Relaxed structures from a DFT study of HfCl4 adsorbed on amorphous Si3N4 with 4.3 NH2 and 4.3 NH per nm²

They can include metastable forms and reference structures, such as a clean host or a free molecule. Learned potentials proposed many of the starting structures, and made any amorphous part.

A slab (Cl4H28HfN46Si31), relaxed in r2SCAN+rVV10 with the first 39 atoms held:
110
Lattice="10.7284 0 0 0.5929 10.8538 0 0 0 30" pbc="T T F"
H 2.188 4.547 5
H 5.754 2.33 5.18
H 10.494 4.261 5.169
H 3.997 7.335 5.398
H 6.981 8.052 5.417
H 3.483 2.948 5.589
H 6.258 10.457 5.727
H 5.228 4.859 5.786
Si 1.007 4.577 5.898
H 1.956 8.568 6.009
H 10.335 1.802 6.179
N 3.734 6.919 6.282
Si 5.192 1.868 6.478
N 3.711 2.662 6.536
N 8.811 6.255 6.483
H 2.967 10.382 6.474
N 5.474 0.144 6.553
H 8.732 0.884 6.606
H 11.187 8.916 6.608
N 0.959 6.191 6.706
Si 7.428 7.49 6.714
N 8.138 0.096 6.828
Si 4.791 5.75 6.882
Si 2.231 7.385 6.867
N 10.335 8.554 7.019
N 1.193 3.546 7.276
Si 10.277 6.88 7.401
N 3.258 10.443 7.433
Si 10.619 2.415 7.501
N 6.178 6.616 7.522
Si 6.697 0.455 7.707
N 6.376 2.136 7.84
Si 2.889 3.427 7.774
Si 9.291 9.658 7.783
Si 8.696 4.95 7.914
N 7.897 8.588 7.904
N 9.094 3.269 7.985
N 3.942 4.813 8.137
N 2.371 7.853 8.543
Si 2.256 0.794 8.617
N 0.534 1.139 8.57
Si 3.482 9.263 8.634
Si 7.496 3.029 8.845
N 9.812 5.95 8.787
N 7.272 4.742 8.884
N 3.077 2.258 8.992
N 4.979 8.636 8.992
Si 6.635 8.929 9.035
Si 6.434 6.207 9.22
N 7.108 10.536 9.344
N 9.649 10.509 9.324
Si 3.934 5.095 9.822
N 3.406 10.559 9.816
Si 10.518 0.277 9.913
Si 1.966 7.063 10.085
N 7.022 7.616 10.104
N 5.017 6.287 10.241
N 2.308 5.346 10.283
N 7.788 2.46 10.467
Si 10.013 5.755 10.457
Si 8.424 10.335 10.521
Si 3.658 2.447 10.613
N 4.637 3.79 10.595
Si 4.716 7.948 10.609
N 0.385 7.051 10.748
N 0.943 9.697 10.672
N 10.524 4.147 10.916
N 3.032 8.002 11.09
N 4.733 1.265 11.237
N 10.476 1.369 11.281
Si 9.419 2.778 11.322
Si 4.369 10.708 11.272
Si 1.465 4.271 11.382
N 8.651 6.006 11.448
Si 10.631 8.546 11.416
N 8.969 8.859 11.397
H 5.12 3.996 11.467
Si 6.444 1.774 11.554
N 2.224 2.705 11.567
Si 7.891 7.516 11.563
N 5.249 9.283 11.588
Si 2.18 9.346 11.82
N 7.376 0.384 11.908
Si 1.267 1.414 12.243
H 8.644 5.425 12.278
N 2.922 10.828 12.327
H 5.73 9.121 12.47
H 7.816 10.655 12.721
N 6.164 2.885 12.819
N 8.969 3.178 12.937
N 0.946 8.59 12.92
N 1.644 5.006 13.016
N 7.016 7.681 13.032
H 6.903 3.466 13.185
H 2.653 4.953 13.186
H 6.234 7.064 13.224
H 8.555 2.443 13.495
H 5.395 2.74 13.454
H 9.692 3.63 13.482
H 0.628 9.31 13.574
H 1.269 4.305 13.666
N 0.811 1.885 13.83
H 7.61 7.696 13.854
Cl 3.775 7.165 14.078
H 10.659 1.553 14.193
Cl 9.782 6.373 14.445
H 1.521 1.766 14.543
Hf 1.406 6.912 14.53
Cl 1.22 8.728 16.034
Cl 1.809 5.224 16.158

A slab (Cl4H28HfN46Si31), relaxed in r2SCAN+rVV10 with the first 39 atoms held:
110
Lattice="10.7284 0 0 0.5929 10.8538 0 0 0 30" pbc="T T F"
H 2.188 4.547 5
H 5.754 2.33 5.18
H 10.494 4.261 5.169
H 3.997 7.335 5.398
H 6.981 8.052 5.417
H 3.483 2.948 5.589
H 6.258 10.457 5.727
H 5.228 4.859 5.786
Si 1.007 4.577 5.898
H 1.956 8.568 6.009
H 10.335 1.802 6.179
N 3.734 6.919 6.282
Si 5.192 1.868 6.478
N 3.711 2.662 6.536
N 8.811 6.255 6.483
H 2.967 10.382 6.474
N 5.474 0.144 6.553
H 8.732 0.884 6.606
H 11.187 8.916 6.608
N 0.959 6.191 6.706
Si 7.428 7.49 6.714
N 8.138 0.096 6.828
Si 4.791 5.75 6.882
Si 2.231 7.385 6.867
N 10.335 8.554 7.019
N 1.193 3.546 7.276
Si 10.277 6.88 7.401
N 3.258 10.443 7.433
Si 10.619 2.415 7.501
N 6.178 6.616 7.522
Si 6.697 0.455 7.707
N 6.376 2.136 7.84
Si 2.889 3.427 7.774
Si 9.291 9.658 7.783
Si 8.696 4.95 7.914
N 7.897 8.588 7.904
N 9.094 3.269 7.985
N 3.942 4.813 8.137
N 2.371 7.853 8.543
Si 2.256 0.791 8.621
N 0.535 1.139 8.565
Si 3.489 9.259 8.629
Si 7.493 3.033 8.843
N 9.802 5.949 8.786
N 7.273 4.745 8.886
N 3.076 2.254 8.992
N 4.984 8.631 8.997
Si 6.641 8.924 9.041
Si 6.431 6.204 9.22
N 7.102 10.537 9.341
N 9.645 10.515 9.319
Si 3.93 5.088 9.823
N 3.403 10.547 9.823
Si 10.507 0.298 9.907
Si 1.971 7.049 10.075
N 7.022 7.606 10.12
N 5.017 6.279 10.244
N 2.306 5.339 10.279
N 7.775 2.479 10.466
Si 10.027 5.751 10.454
Si 8.415 10.344 10.515
Si 3.645 2.449 10.619
N 4.639 3.783 10.593
Si 4.727 7.941 10.612
N 11.101 7.083 10.679
N 0.939 9.721 10.668
N 10.521 4.135 10.887
N 3.04 7.979 11.106
N 4.723 1.267 11.242
N 10.466 1.377 11.275
Si 9.412 2.787 11.306
Si 4.367 10.708 11.284
Si 1.459 4.282 11.417
Si 10.62 8.565 11.364
N 8.964 8.873 11.372
H 5.101 3.993 11.476
N 8.711 6.037 11.508
Si 6.434 1.778 11.551
N 2.219 2.706 11.573
Si 7.913 7.527 11.575
N 5.237 9.276 11.602
Si 2.185 9.348 11.781
N 7.341 0.375 11.883
Si 1.253 1.427 12.241
H 8.642 5.388 12.286
N 2.904 10.821 12.334
H 5.745 9.118 12.468
N 6.17 2.882 12.829
H 8.041 10.781 12.782
N 8.977 3.177 12.94
N 1.494 5.162 12.909
N 0.948 8.537 12.866
H 1.232 7.548 12.958
N 7.082 7.698 13.07
H 6.929 3.432 13.204
H 2.398 5.547 13.162
H 8.566 2.397 13.445
H 6.505 6.951 13.43
H 5.435 2.691 13.493
H 9.814 3.421 13.459
H 1.118 4.693 13.724
N 0.788 1.915 13.819
H 7.617 8.109 13.825
H 10.74 1.413 14.236
H 1.544 1.923 14.493
Cl 9.715 10.314 14.556
Cl 3.122 7.933 14.847
Hf 0.94 8.944 15.028
Cl 10.545 7.177 16.02
Cl 1.737 10.563 16.534

A slab (H28N46Si31), relaxed in r2SCAN+rVV10 with the first 39 atoms held:
105
Lattice="10.7284 0 0 0.5929 10.8538 0 0 0 26" pbc="T T F"
H 2.188 4.547 5
H 5.754 2.33 5.18
H 10.494 4.261 5.169
H 3.997 7.335 5.398
H 6.981 8.052 5.417
H 3.483 2.948 5.589
H 6.258 10.457 5.727
H 5.228 4.859 5.786
Si 1.007 4.577 5.898
H 1.956 8.568 6.009
H 10.335 1.802 6.179
N 3.734 6.919 6.282
Si 5.192 1.868 6.478
N 3.711 2.662 6.536
N 8.811 6.255 6.483
H 2.967 10.382 6.474
N 5.474 0.144 6.553
H 8.732 0.884 6.606
H 11.187 8.916 6.608
N 0.959 6.191 6.706
Si 7.428 7.49 6.714
N 8.138 0.096 6.828
Si 4.791 5.75 6.882
Si 2.231 7.385 6.867
N 10.335 8.554 7.019
N 1.193 3.546 7.276
Si 10.277 6.88 7.401
N 3.258 10.443 7.433
Si 10.619 2.415 7.501
N 6.178 6.616 7.522
Si 6.697 0.455 7.707
N 6.376 2.136 7.84
Si 2.889 3.427 7.774
Si 9.291 9.658 7.783
Si 8.696 4.95 7.914
N 7.897 8.588 7.904
N 9.094 3.269 7.985
N 3.942 4.813 8.137
N 2.371 7.853 8.543
Si 2.262 0.795 8.616
N 0.54 1.138 8.561
Si 3.485 9.262 8.629
Si 7.499 3.027 8.84
N 9.797 5.968 8.783
N 7.276 4.74 8.897
N 3.079 2.261 8.997
N 4.979 8.625 8.998
Si 6.638 8.918 9.039
Si 6.423 6.199 9.214
N 7.103 10.531 9.344
N 9.649 10.523 9.317
Si 3.923 5.091 9.825
N 3.427 10.559 9.808
Si 10.532 0.269 9.905
Si 1.964 7.063 10.103
N 7.034 7.589 10.097
N 5.012 6.282 10.248
N 2.299 5.338 10.284
Si 10.029 5.745 10.439
N 7.795 2.451 10.458
Si 8.427 10.339 10.509
Si 3.657 2.449 10.622
N 4.644 3.788 10.594
Si 4.701 7.944 10.613
N 0.962 9.672 10.607
N 10.511 4.111 10.789
N 11.108 7.046 10.76
N 3.034 7.985 11.144
N 4.74 1.268 11.246
N 10.506 1.354 11.278
Si 9.449 2.756 11.273
Si 4.375 10.704 11.267
Si 1.428 4.238 11.368
Si 10.635 8.571 11.421
N 8.957 8.86 11.372
Si 6.455 1.771 11.543
H 5.112 4.004 11.471
N 8.735 6.031 11.521
Si 7.915 7.511 11.542
N 2.225 2.709 11.578
N 5.264 9.276 11.584
Si 2.141 9.359 11.834
N 7.39 0.387 11.901
H 8.513 5.3 12.185
Si 1.307 1.4 12.276
N 2.94 10.812 12.317
H 5.749 9.114 12.46
H 7.859 10.667 12.723
N 6.213 2.889 12.82
N 9.063 3.212 12.912
N 0.858 8.803 12.874
N 1.299 4.84 13
N 7.026 7.627 13.033
H 0.977 5.798 13.069
H 7.024 3.354 13.207
H 6.391 6.865 13.239
H 9.841 3.737 13.305
H 8.872 2.426 13.522
H 5.484 2.696 13.489
H 2.145 4.741 13.548
H 0.969 8.126 13.615
H 7.614 7.776 13.843
N 1.023 1.749 13.923
H 0.693 2.66 14.197
H 0.662 1.015 14.513
